Relaxed structures: amorphous SiO2/HfO2 with an oxide layer of 75% Ta and 25% Te

Each slab has the added oxide between SiO2 below and HfO2 above. Learned potentials melted, quenched and relaxed it. DFT then relaxed only its middle, for up to 12 steps.

A slab (Hf24O115Si24Ta6Te2), relaxed in r2SCAN:
171
Lattice="10.5 0 0 0 10.5 0 0 0 30" pbc="T T F"
O 4.976 3.59 5.347
O 7.311 4.863 5.399
O 5.118 6.359 5.407
O 5.819 0.955 5.548
O 6.064 8.851 5.46
O 8.28 0.032 5.68
O 0.345 1.408 5.726
O 8.697 2.614 5.653
O 3.318 1.573 5.826
Si 5.746 4.946 5.864
Si 4.845 2.131 6.099
Si 5.002 7.804 6.137
O 3.46 8.271 6.062
Si 6.719 10.214 6.084
Si 9.296 1.217 6.229
Si 8.514 4.124 6.211
O 9.864 5.05 6.157
Si 1.825 1.175 6.404
O 1.703 10.051 6.409
O 1.164 7.209 6.614
Si 2.095 8.552 6.889
Si 0.31 5.913 7.188
O 5.679 4.941 7.496
O 5.481 2.404 7.609
O 1.847 2.175 7.691
O 7.958 3.794 7.708
O 5.318 7.782 7.737
O 6.62 9.999 7.721
O 9.252 0.925 7.859
O 1.253 4.799 7.921
Si 6.4 3.652 8.18
O 9.771 6.56 8.214
O 2.117 8.838 8.488
Si 1.799 3.466 8.67
Si 5.643 9.071 8.671
O 8.858 8.914 8.888
Si 8.395 10.48 8.891
O 4.357 10.012 8.988
O 3.126 3.869 9.494
Si 9.378 7.448 9.482
Si 2.921 9.676 9.673
O 0.756 2.86 9.773
O 6.288 3.689 9.763
O 2.075 0.485 10.117
O 7.66 0.627 10.051
O 8.141 6.712 10.23
O 6.014 8.563 10.159
O 0.207 7.339 10.444
Si 1.308 1.754 10.839
O 3.486 8.916 11.013
Si 2.97 4.091 11.127
Si 6.003 3.837 11.334
O 1.949 5.348 11.369
Si 5.075 8.865 11.488
O 0.029 1.164 11.599
O 4.481 4.368 11.643
O 9.766 5.205 11.631
Si 0.581 6.195 11.607
O 2.371 2.666 11.711
Si 8.303 5.956 11.672
O 7.08 4.919 11.919
O 6.128 2.41 12.057
O 5.602 10.24 12.179
O 5.18 7.605 12.528
Si 9.642 0.456 12.745
O 8.078 0.776 12.735
O 9.886 9.374 12.695
Si 6.479 0.995 12.757
O 8.448 7.146 12.777
O 0.583 7.049 12.98
Si 9.762 7.913 13.422
O 10.245 1.126 14.121
O 6.078 1.172 14.328
Te 5.491 7.58 14.463
O 1.566 4.608 14.687
O 6.973 5.976 14.675
O 4.477 5.912 14.81
O 3.694 8.462 14.878
O 9.64 8.086 14.988
Te 5.857 4.607 15.259
O 7.488 9.626 15.655
Ta 10.224 1.493 15.936
O 1.855 1.792 15.902
Ta 6.688 0.749 16.128
O 8.353 1.75 16.092
Ta 1.831 3.824 16.197
O 4.608 0.052 16.395
O 3.673 3.328 16.53
Ta 3.573 8.676 16.741
O 5.198 7.7 16.819
Hf 8.874 8.567 16.759
O 10.384 10.389 16.798
O 0.05 3.183 16.91
O 5.744 2.282 17.043
Ta 3.538 1.463 17.143
O 6.214 4.891 17.098
O 2.458 7.248 17.207
O 10.289 7.174 17.349
O 7.664 7.246 17.487
O 2.451 10.188 17.482
O 1.786 4.796 17.93
O 6.819 0.028 17.951
Ta 1.093 6.635 18.428
Hf 6.066 6.772 18.442
O 2.089 1.915 18.569
Hf 5.788 3.504 18.71
O 9.353 9.277 18.75
Hf 0.707 10.348 18.831
O 4.537 5.188 18.908
O 4.212 8.714 18.922
O 4.51 1.467 18.953
O 10.041 1.603 19.089
Hf 0.59 3.363 19.123
O 10.177 5.192 19.155
O 1.284 8.452 19.268
Hf 5.767 10.047 19.501
O 7.307 2.687 19.642
O 7.022 5.264 19.552
O 6.709 8.21 19.799
O 2.021 6.491 20.26
O 2.039 0.002 20.424
Hf 8.616 1.549 20.546
Hf 3.175 1.688 20.51
O 2.025 3.494 20.544
Hf 8.708 5.17 20.502
Hf 2.976 8.508 20.519
Hf 8.544 8.803 20.5
Hf 3.464 5.138 20.563
O 7.296 0.008 20.724
O 4.606 3.338 20.9
O 9.69 3.387 20.966
O 9.39 6.98 20.978
O 9.847 10.359 21.035
O 4.384 6.944 21.07
O 4.452 10.405 21.056
O 3.309 1.661 22.663
O 8.56 1.657 22.662
O 3.311 5.154 22.658
O 8.558 5.159 22.658
O 3.308 8.67 22.655
O 8.557 8.669 22.654
O 0.584 1.659 22.861
O 5.834 1.656 22.852
O 0.581 5.156 22.855
O 5.832 5.152 22.858
O 0.582 8.661 22.851
O 5.831 8.655 22.855
Hf 4.716 3.403 23.149
Hf 9.968 3.406 23.149
Hf 4.721 6.904 23.145
Hf 9.969 6.909 23.142
Hf 4.715 10.406 23.144
Hf 9.965 10.409 23.146
Hf 2.052 1.657 24.249
Hf 7.299 1.653 24.244
Hf 2.054 5.156 24.24
Hf 7.304 5.153 24.243
Hf 2.053 8.661 24.239
Hf 7.304 8.658 24.24
O 3.344 3.408 24.621
O 8.591 3.408 24.617
O 3.345 6.91 24.61
O 8.596 6.91 24.611
O 3.342 10.409 24.617
O 8.591 10.406 24.619
O 0.903 3.41 24.675
O 6.151 3.402 24.674
O 0.906 6.909 24.663
O 6.157 6.904 24.67
O 0.9 10.406 24.673
O 6.148 10.406 24.669

A slab (Hf24O115Si24Ta6Te2), relaxed in r2SCAN:
171
Lattice="10.5 0 0 0 10.5 0 0 0 31" pbc="T T F"
O 4.485 0.013 5.282
O 4.401 7.62 5.344
O 4.502 2.638 5.828
O 2.312 8.982 5.922
Si 3.951 9.093 5.88
O 3.802 5.15 6.023
Si 5.057 1.201 6.278
O 6.688 1.162 6.443
Si 4.222 6.594 6.625
O 2.048 3.235 6.656
Si 3.596 3.694 6.672
O 0.42 6.954 7.058
Si 1.615 8.083 7.131
O 8.996 0.065 7.33
O 10.227 4.294 7.281
O 4.698 9.013 7.344
O 5.656 6.439 7.367
O 2.917 7.122 7.54
O 8.428 6.353 7.557
Si 7.608 0.792 7.759
O 4.47 0.941 7.796
Si 0.862 3.185 7.756
Si 9.959 5.845 7.797
O 0.477 1.61 7.939
O 0.916 9.347 7.932
Si 10.395 0.1 8.193
O 4.059 3.789 8.22
Si 6.963 6.134 8.259
O 6.933 4.547 8.55
Si 5.059 10.08 8.492
O 8.03 2.126 8.631
O 6.671 10.283 8.658
O 1.39 3.783 9.183
Si 7.157 3.204 9.421
O 10.184 5.807 9.396
O 6.896 7.213 9.442
O 5.791 2.371 9.562
Si 4.466 3.272 9.678
O 9.954 10.366 9.771
O 4.452 9.721 9.954
O 3.333 2.23 10.153
Si 0.77 4.907 10.191
O 1.958 5.917 10.584
O 4.978 4.467 10.725
O 7.546 3.714 10.91
Si 7.272 7.558 10.965
O 8.73 8.298 11.047
O 4.064 7.397 11.145
Si 9.322 9.817 11.149
Si 4.7 8.889 11.346
O 10.493 4.313 11.473
Si 6.381 4.644 11.639
O 6.279 8.674 11.567
O 2.107 0.495 11.696
Si 3.054 1.817 11.676
O 7.02 6.146 11.726
Si 2.663 6.833 11.694
O 8.291 0.387 11.82
O 1.769 8.156 12.05
O 2.293 3.15 12.24
O 10.417 9.865 12.396
O 4.438 1.747 12.493
Si 1.55 9.709 12.538
O 4.065 9.544 12.672
Si 10.206 3.914 13.009
O 2.884 5.808 12.957
O 6.081 4.116 13.113
O 9.844 2.357 13.191
Si 2.514 4.261 13.392
Ta 8.737 0.841 13.647
O 8.986 4.811 13.579
O 0.975 4.377 13.96
Hf 5.314 2.528 14.066
O 1.944 9.868 14.104
O 7.249 1.73 14.203
O 7.947 9.56 14.186
O 3.628 3.731 14.419
O 7.422 6.687 14.573
O 5.199 8.393 14.632
Ta 3.786 9.757 14.681
Si 8.625 5.659 14.887
O 4.577 0.844 15.088
O 9.928 0.477 15.243
Ta 6.96 8.401 15.178
O 9.844 6.675 15.311
Te 4.781 5.37 15.906
O 5.745 3.606 16.001
Te 1.108 6.355 15.953
O 8.097 4.779 16.109
O 1.36 2.341 16.304
O 3.352 9.075 16.392
O 8.841 2.312 16.78
Ta 10.451 1.226 16.866
O 7.062 8.995 16.924
O 0.643 4.854 16.952
O 3.304 4.872 16.964
O 5.617 6.687 16.994
Ta 7.388 3.414 17.248
O 1.03 7.747 17.171
Ta 2.03 3.499 17.804
O 1.331 0.178 17.935
Hf 2.427 8.894 18.179
O 9.286 0.417 18.469
O 6.706 1.931 18.509
O 3.538 2.616 18.498
O 6.014 4.303 18.456
Hf 6.066 8.195 18.526
O 0.564 2.529 18.649
O 8.469 4.187 18.656
O 7.89 7.189 19.056
O 2.901 7.24 19.218
O 4.383 9.328 19.188
O 1.706 4.584 19.325
O 10.46 6.199 19.479
O 0.78 8.938 19.607
Hf 0.357 0.404 19.843
Hf 7.793 0.826 19.778
Hf 5.072 2.917 19.785
Hf 10.2 4.151 19.753
Hf 7.185 5.359 19.815
O 5.592 6.713 19.824
O 6.848 9.577 19.832
Hf 9.479 7.872 20.137
Hf 1.765 6.432 20.495
O 9.2 2.038 20.694
O 5.946 1.385 20.928
O 5.843 4.356 20.988
O 9.302 9.853 20.96
O 8.765 5.087 21.09
Hf 5.104 9.891 21.144
O 3.176 5.118 21.188
O 3.749 2.614 21.497
O 0.623 3.741 21.487
Hf 4.664 6.412 21.531
O 0.288 7.396 21.637
O 0.98 0.826 21.682
O 8.419 7.545 22.024
O 3.421 10.333 21.986
O 5.63 8.225 22.096
O 2.981 7.379 22.284
Hf 10.15 2.22 22.573
Hf 2.391 3.893 22.636
Hf 9.771 5.774 22.901
Hf 5.034 2.125 22.974
Hf 9.661 9.123 22.992
O 5.848 0.126 23.1
O 5.756 5.875 23.072
O 1.303 5.496 23.245
Hf 2.207 0.405 23.48
O 9.396 3.83 23.526
O 9.355 0.662 23.623
Hf 7.069 7.448 23.561
O 1.454 2.333 23.652
O 6.876 2.537 23.818
O 4.088 3.957 23.754
O 0.921 9.46 23.784
O 10.335 7.371 24.031
Hf 1.926 7.529 24.035
O 8.011 9.128 24.179
O 3.923 1.148 24.304
O 8.132 5.87 24.267
Hf 7.645 0.786 24.738
O 3.043 9.262 24.735
Hf 4.962 9.713 24.717
Hf 4.73 5.67 24.777
O 5.528 7.741 24.887
Hf 7.769 3.913 24.952
O 2.976 6.402 25.279
O 6.115 4.672 25.751
O 6.202 0.094 25.908
O 8.367 2.257 25.857

A slab (Hf24O115Si24Ta6Te2), relaxed in r2SCAN:
171
Lattice="10.5 0 0 0 10.5 0 0 0 30" pbc="T T F"
O 0.985 2.749 5.31
O 1.237 5.369 5.437
O 4.037 5.784 5.508
O 2.121 0.061 5.684
O 10.129 0.573 5.685
O 2.299 7.861 5.662
O 9.185 4.072 5.893
Si 1.067 1.28 6.019
Si 0.334 4.105 6.007
O 6.572 4.59 5.996
Si 2.515 6.272 5.985
O 8.583 8.67 5.989
O 7.373 2.01 6.072
O 6.233 7.219 6.056
Si 5.492 5.781 6.322
Si 7.741 3.559 6.524
O 6.373 9.893 6.529
Si 1.964 9.177 6.559
Si 9.562 9.841 6.597
Si 7.108 8.425 6.688
Si 7.122 0.737 7.087
O 0.416 9.106 7.109
O 8.574 0.166 7.614
O 1.441 1.63 7.588
O 0.587 4.054 7.608
O 2.531 6.176 7.602
O 5.068 5.57 7.882
O 2.905 9.26 7.885
O 7.752 3.458 8.179
O 3.155 3.699 8.152
O 7.347 8.009 8.248
O 6.284 1.317 8.344
Si 1.657 3.068 8.324
Si 3.575 5.255 8.437
Si 7.001 2.505 9.249
Si 2.939 8.704 9.406
O 4.219 7.666 9.645
O 1.488 8.026 9.682
Si 7.843 8.137 9.761
O 9.398 8.607 9.823
O 1.37 2.979 9.934
O 3.113 5.478 9.957
O 6.003 3.459 10.06
O 8.07 1.942 10.337
O 7.756 6.637 10.412
O 6.919 9.21 10.55
Si 0.172 7.962 10.594
O 3.141 9.704 10.694
Si 3.989 6.513 10.82
O 10.317 6.405 10.902
O 3.705 3.195 10.99
O 8.867 4.247 11.189
Si 5.1 3.884 11.32
Si 8.857 5.837 11.297
Si 2.159 3.145 11.363
O 5.129 5.53 11.427
Si 8.744 2.683 11.62
O 10.116 1.964 11.991
O 3.212 7.318 11.971
O 0.33 8.716 12.031
Si 3.5 8.937 12.104
Si 6.494 9.627 12.057
O 6.368 0.716 12.248
O 1.753 4.472 12.274
O 2.03 1.887 12.402
O 5.053 9.036 12.435
O 5.548 3.267 12.723
O 8.528 6.225 12.857
O 7.945 2.587 13.024
O 7.532 8.868 13.05
Si 6.445 2.018 13.232
Si 0.636 1.795 13.254
O 2.614 9.369 13.359
O 0.879 6.826 13.921
Ta 0.844 8.86 13.866
O 0.453 0.337 13.971
Ta 1.379 4.976 14.096
O 0.589 3.127 14.233
Ta 8.023 7.421 14.183
O 6.055 1.658 14.72
O 6.267 7.081 14.761
O 9.468 8.579 14.81
O 3.007 5.108 14.866
O 8.594 5.999 15.586
O 1.605 8.935 15.728
O 0.831 5.089 16.193
O 7.886 10.482 16.34
Hf 6.458 1.339 16.633
Te 6.048 6.417 16.631
Te 2.222 10.437 16.725
Hf 9.47 9.47 16.775
O 4.273 7.126 16.858
Hf 2.826 5.431 16.968
Ta 9.732 5.851 17.037
O 0.424 0.336 17.113
O 10.353 7.538 17.058
O 7.157 7.881 17.082
O 7.471 2.95 17.217
O 4.299 4.282 17.305
O 4.585 1.466 17.413
O 2.669 9.474 18.301
O 9.702 4.216 18.438
O 2.092 4.052 18.497
O 6.764 1.006 18.715
Hf 3.946 2.833 18.729
O 8.746 6.438 18.663
O 2.503 6.589 18.652
O 9.014 9.275 18.712
O 2.201 1.484 18.843
O 5.79 6.483 18.884
O 9.386 1.64 19.027
O 5.698 9.088 19.012
Ta 7.704 2.732 19.088
Hf 4.02 7.94 19.102
Hf 0.583 2.81 19.202
Hf 7.448 8.015 19.231
O 5.847 3.372 19.321
Ta 2.275 0.133 20.327
Hf 9.306 0.051 20.348
Hf 5.857 0.16 20.335
Hf 2.223 5.456 20.344
O 0.716 9.648 20.343
O 7.786 4.213 20.397
O 3.898 4.282 20.405
Hf 5.779 5.129 20.411
Hf 9.417 5.505 20.354
O 4.136 1.458 20.616
O 0.573 4.18 20.633
O 3.747 9.434 20.556
O 7.572 9.482 20.719
O 0.69 1.555 20.849
O 0.546 6.7 20.793
O 7.588 6.735 20.847
O 4.04 6.786 20.788
O 7.582 1.55 20.854
O 5.832 0.363 22.45
O 9.334 0.363 22.446
O 5.831 5.616 22.45
O 2.323 0.36 22.452
O 2.321 5.612 22.454
O 9.328 5.616 22.456
O 5.829 2.888 22.642
O 9.327 2.89 22.644
O 2.336 8.137 22.649
O 5.835 8.14 22.641
O 9.338 8.138 22.649
O 2.326 2.884 22.652
Hf 0.575 1.77 22.935
Hf 4.079 1.772 22.938
Hf 7.58 1.772 22.931
Hf 0.585 7.02 22.942
Hf 4.085 7.023 22.936
Hf 7.585 7.023 22.936
Hf 2.327 4.355 24.037
Hf 5.83 4.357 24.031
Hf 9.327 4.356 24.037
Hf 2.336 9.605 24.038
Hf 5.838 9.605 24.032
Hf 9.338 9.608 24.033
O 0.579 0.394 24.407
O 4.082 0.396 24.406
O 7.589 0.396 24.401
O 0.579 5.645 24.414
O 4.077 5.647 24.404
O 7.576 5.648 24.409
O 0.573 3.203 24.464
O 4.081 3.207 24.462
O 7.577 3.206 24.46
O 0.59 8.453 24.47
O 4.091 8.455 24.464
O 7.585 8.456 24.462

A slab (Hf24O115Si24Ta6Te2), relaxed in r2SCAN:
171
Lattice="10.5 0 0 0 10.5 0 0 0 30" pbc="T T F"
O 5.09 1.649 5.347
O 3.092 10.142 5.329
O 2.459 2.173 5.362
O 7.808 2.2 5.612
O 2.63 7.328 5.636
Si 3.602 1.123 5.832
O 10.441 2.784 5.926
O 6.095 4.151 5.873
O 2.141 4.635 6.02
O 9.418 0.23 6.09
Si 6.279 2.517 6.063
O 0.182 6.115 6.082
Si 3.26 8.761 6.179
Si 1.507 3.139 6.259
Si 9.194 1.832 6.388
Si 1.749 6.162 6.412
O 4.846 8.746 6.403
O 8.343 5.433 6.519
O 9.32 8.074 6.646
O 6.265 6.781 6.819
Si 6.777 5.261 6.864
O 7.219 9.412 6.941
Si 9.443 6.507 7.018
Si 8.832 9.543 7.043
Si 6.088 8.315 7.309
O 3.617 1.126 7.463
O 6.202 2.205 7.662
O 2.619 8.9 7.657
O 1.699 2.822 7.854
O 8.988 1.961 8.013
O 1.749 6.509 8.02
O 6.53 4.688 8.363
Si 3.077 2.262 8.49
O 9.324 9.931 8.541
O 4.138 3.494 8.59
O 9.465 6.393 8.649
Si 5.746 3.326 8.74
Si 2.61 7.685 8.732
O 5.972 8.357 8.942
O 3.969 6.852 9.045
Si 9.309 0.913 9.204
O 0.213 1.344 9.839
O 2.81 1.435 9.84
Si 5.154 7.443 10.023
O 2.157 8.318 10.102
O 5.963 2.784 10.245
Si 9.624 6.923 10.18
O 8.22 0.945 10.402
O 10.158 8.445 10.444
Si 1.504 1.261 10.778
O 0.24 5.928 10.846
O 5.886 6.192 10.778
O 8.257 6.945 11.038
O 4.654 8.488 11.159
Si 1.065 8.782 11.172
O 4.818 0.641 11.536
O 1.366 10.325 11.544
Si 5.475 2.127 11.645
O 1.678 2.499 11.79
Si 7.158 6.039 11.812
Si 8.287 1.286 11.976
O 7.949 4.665 12.17
Si 4.824 9.677 12.244
O 9.414 2.405 12.277
Si 0.891 6.184 12.32
O 4.43 3.141 12.381
O 6.86 1.901 12.487
O 1.188 7.786 12.454
O 2.156 5.23 12.597
O 6.253 9.439 12.945
O 8.604 10.458 12.864
Ta 2.674 3.375 13.151
O 6.57 6.527 13.269
Ta 9.39 3.974 13.352
O 10.22 5.725 13.371
O 3.68 9.574 13.383
Si 7.499 9.825 13.878
O 0.702 3.377 14.101
O 2.822 1.882 14.232
O 7.918 8.461 14.662
O 8.333 3.767 14.833
O 2.367 7.196 14.81
O 7.111 0.406 15.026
O 3.229 4.415 14.98
O 1.524 10.123 15.045
O 9.622 1.482 15.143
Ta 6.379 7.091 15.067
Ta 2.995 8.958 15.085
Hf 1.137 1.615 15.319
O 5.001 8.259 15.27
Ta 7.873 2.013 15.7
Te 1.689 5.64 15.664
O 5.597 5.629 15.933
O 6.059 2.797 16.061
O 0.026 6.898 16.225
Hf 4.626 4.034 16.488
O 7.75 6.825 16.539
Te 9.189 8.072 16.706
O 1.966 2.364 16.927
O 3.044 9.222 16.943
O 2.772 5.951 17.161
O 8.439 1.89 17.421
O 3.926 3.758 18.358
O 9.024 7.539 18.545
O 0.907 0.673 18.69
O 6.382 4.382 18.749
O 6.277 1.197 18.777
O 8.913 4.408 18.752
O 6.167 7.46 18.765
O 1.074 7.819 18.771
Hf 2.233 9.582 18.75
Hf 2.341 2.449 18.963
Hf 7.581 2.699 19.032
O 1.326 4.379 18.967
Hf 7.683 6.026 19.1
O 3.481 0.585 19.156
Hf 2.312 6.225 19.163
O 3.514 8.184 19.567
Hf 5.123 0.918 20.271
O 9.116 2.381 20.29
Hf 4.983 4.182 20.268
Hf 10.274 4.293 20.273
O 3.942 5.916 20.295
Ta 5.194 7.691 20.291
Hf 10.185 7.897 20.325
O 9.139 9.597 20.309
Hf 10.279 0.691 20.369
O 3.817 2.597 20.546
O 9.077 6.119 20.587
O 1.111 2.503 20.712
O 5.834 9.47 20.734
O 6.399 2.649 20.828
O 1.099 6.107 20.792
O 6.403 6.059 20.813
O 1.207 9.544 20.769
O 5.209 0.791 22.444
O 10.46 0.796 22.433
O 5.205 4.286 22.446
O 10.455 4.292 22.433
O 5.206 7.782 22.446
O 10.457 7.793 22.434
O 2.489 0.791 22.628
O 7.737 0.789 22.638
O 2.485 4.295 22.631
O 7.732 4.286 22.646
O 2.486 7.793 22.63
O 7.735 7.788 22.641
Hf 1.371 2.542 22.912
Hf 6.62 2.536 22.933
Hf 1.37 6.043 22.914
Hf 6.62 6.037 22.933
Hf 1.371 9.543 22.914
Hf 6.623 9.538 22.928
Hf 3.955 0.789 24.025
Hf 9.212 0.79 24.023
Hf 3.953 4.29 24.027
Hf 9.212 4.287 24.025
Hf 3.954 7.789 24.027
Hf 9.21 7.789 24.024
O 0.007 2.542 24.39
O 2.808 2.542 24.441
O 5.25 2.536 24.405
O 0.006 6.04 24.391
O 2.808 6.043 24.446
O 5.251 6.035 24.405
O 0.006 9.545 24.389
O 2.807 9.541 24.449
O 5.25 9.539 24.396
O 8.065 2.536 24.458
O 8.066 6.04 24.454
O 8.064 9.541 24.455

A slab (Hf24O115Si24Ta6Te2), relaxed in r2SCAN:
171
Lattice="10.5 0 0 0 10.5 0 0 0 30" pbc="T T F"
O 4.387 8.602 5.287
O 2.157 7.042 5.427
O 7.006 9.18 5.452
O 1.742 9.541 5.505
O 4.971 0.527 5.697
O 9.665 8.575 5.714
Si 2.89 8.423 5.862
Si 5.517 9.542 6.003
O 5.868 2.868 6.141
O 10.315 5.756 6.106
O 10.125 0.453 6.234
O 2.182 4.626 6.166
O 7.888 6.806 6.21
O 8.047 4.34 6.311
Si 8.16 8.385 6.285
Si 0.329 9.527 6.324
O 3.144 2.26 6.45
Si 1.388 6 6.404
Si 4.702 1.822 6.608
O 0.4 2.81 6.625
Si 8.85 5.644 6.775
Si 1.938 3.24 6.929
Si 7.188 3.207 7.033
Si 9.874 1.693 7.206
O 8.286 2.009 7.189
O 3.113 8.473 7.479
O 5.635 9.435 7.617
O 1.496 6.551 7.935
O 8.072 8.752 7.88
O 0.643 9.047 7.862
O 4.987 1.571 8.201
O 8.966 5.626 8.399
Si 1.843 8.073 8.403
O 1.97 3.516 8.514
O 6.578 3.609 8.503
O 10.328 1.296 8.691
Si 6.776 9.222 8.744
Si 5.432 2.721 9.279
O 7.331 0.043 9.556
O 4.197 3.635 9.806
O 6.003 8.321 9.812
Si 2.626 3.288 9.934
Si 0.825 1.024 9.998
Si 8.928 5.263 9.965
O 2.08 7.863 9.989
O 2.314 1.705 10.098
O 8.774 3.626 10.158
O 1.241 10.059 10.498
O 5.85 1.93 10.608
O 10.327 5.688 10.703
O 7.753 6.104 10.686
Si 6.884 0.748 10.957
O 1.878 4.109 11.099
O 10.462 1.661 11.173
Si 2.205 8.95 11.208
Si 5.393 8.659 11.279
O 3.836 9.094 11.332
Si 9.218 2.65 11.395
O 8.041 1.575 11.765
Si 0.579 4.801 11.828
O 6.191 10.023 11.799
O 5.755 7.252 12.014
Si 7.129 6.361 12.168
O 9.953 3.729 12.39
O 6.87 4.846 12.713
O 1.694 8.747 12.725
O 1.165 5.468 13.149
O 8.179 7.196 13.114
Te 1.984 2.432 13.773
O 9.85 9.357 13.764
Te 7.859 8.947 13.985
O 5.649 2.816 14.05
Si 6.81 3.98 14.092
Si 0.834 8.897 14.155
O 6.065 8.146 14.423
O 3.294 1.262 14.51
O 0.321 1.914 14.459
O 8.176 3.231 14.538
O 0.758 7.406 14.816
O 3.324 6.224 14.894
O 2.346 3.785 14.975
Ta 1.534 5.729 15.039
O 6.377 5.117 15.201
O 1.598 9.774 15.297
Ta 4.949 1.68 15.457
O 6.136 0.327 15.61
Hf 4.914 7.149 15.565
O 10.377 4.726 15.659
Ta 9.57 2.571 15.847
O 8.16 8.738 15.821
O 8.727 1.05 16.377
O 3.942 8.576 16.494
O 5.377 3.064 16.693
O 0.498 2.348 17.121
O 8.584 3.852 17.086
Hf 2.511 9.867 17.096
O 3.886 1.064 17.183
Hf 6.674 4.719 17.154
O 1.291 6.126 17.167
Hf 7.544 10.123 17.193
O 5.441 6.321 17.321
Ta 9.928 5.375 17.448
O 8.163 6.204 17.697
O 0.952 8.947 18.064
O 6.418 0.986 18.25
O 6.647 8.594 18.387
O 8.96 9.28 18.429
Ta 4.963 2.079 18.621
O 10.479 4.216 18.815
O 3.284 8.795 18.826
O 3.142 3.188 18.931
O 6.226 3.705 18.881
Hf 1.105 2.311 19.029
O 10.11 6.801 19.018
Hf 1.707 7.282 19.043
Hf 4.963 7.626 18.958
O 1.976 0.483 19.151
O 3.51 6.184 19.24
Ta 8.155 7.604 19.365
O 10.094 1.236 19.755
O 6.399 6.542 19.847
Hf 10.392 9.849 19.783
O 4.474 1.061 20.106
Hf 3.1 4.567 20.44
Hf 3.317 9.981 20.523
Hf 6.857 4.674 20.601
Hf 10.156 5.066 20.648
O 1.47 5.972 20.616
O 8.468 6.111 20.706
O 4.749 8.6 20.838
O 8.759 8.684 20.791
O 1.476 8.778 20.761
O 1.375 3.412 20.885
O 8.518 3.627 20.944
O 4.937 3.885 21.006
O 3.203 4.695 22.609
O 6.705 4.691 22.608
O 10.203 4.694 22.607
O 3.21 9.94 22.604
O 6.705 9.944 22.606
O 10.211 9.945 22.603
O 3.206 2.167 22.794
O 6.702 2.166 22.799
O 10.204 2.169 22.801
O 3.204 7.415 22.805
O 6.708 7.413 22.796
O 10.2 7.418 22.802
Hf 1.455 3.284 23.087
Hf 4.953 3.286 23.089
Hf 8.453 3.284 23.089
Hf 1.454 8.531 23.087
Hf 4.957 8.532 23.088
Hf 8.454 8.534 23.087
Hf 3.207 0.696 24.186
Hf 6.703 0.698 24.19
Hf 10.206 0.696 24.187
Hf 3.201 5.946 24.194
Hf 6.704 5.948 24.191
Hf 10.199 5.946 24.192
O 1.458 1.842 24.611
O 4.952 1.847 24.617
O 8.452 1.847 24.616
O 1.452 4.65 24.563
O 4.951 4.654 24.564
O 8.452 4.654 24.563
O 1.448 7.092 24.617
O 4.957 7.095 24.615
O 8.45 7.098 24.622
O 1.459 9.9 24.558
O 4.958 9.903 24.56
O 8.458 9.907 24.555
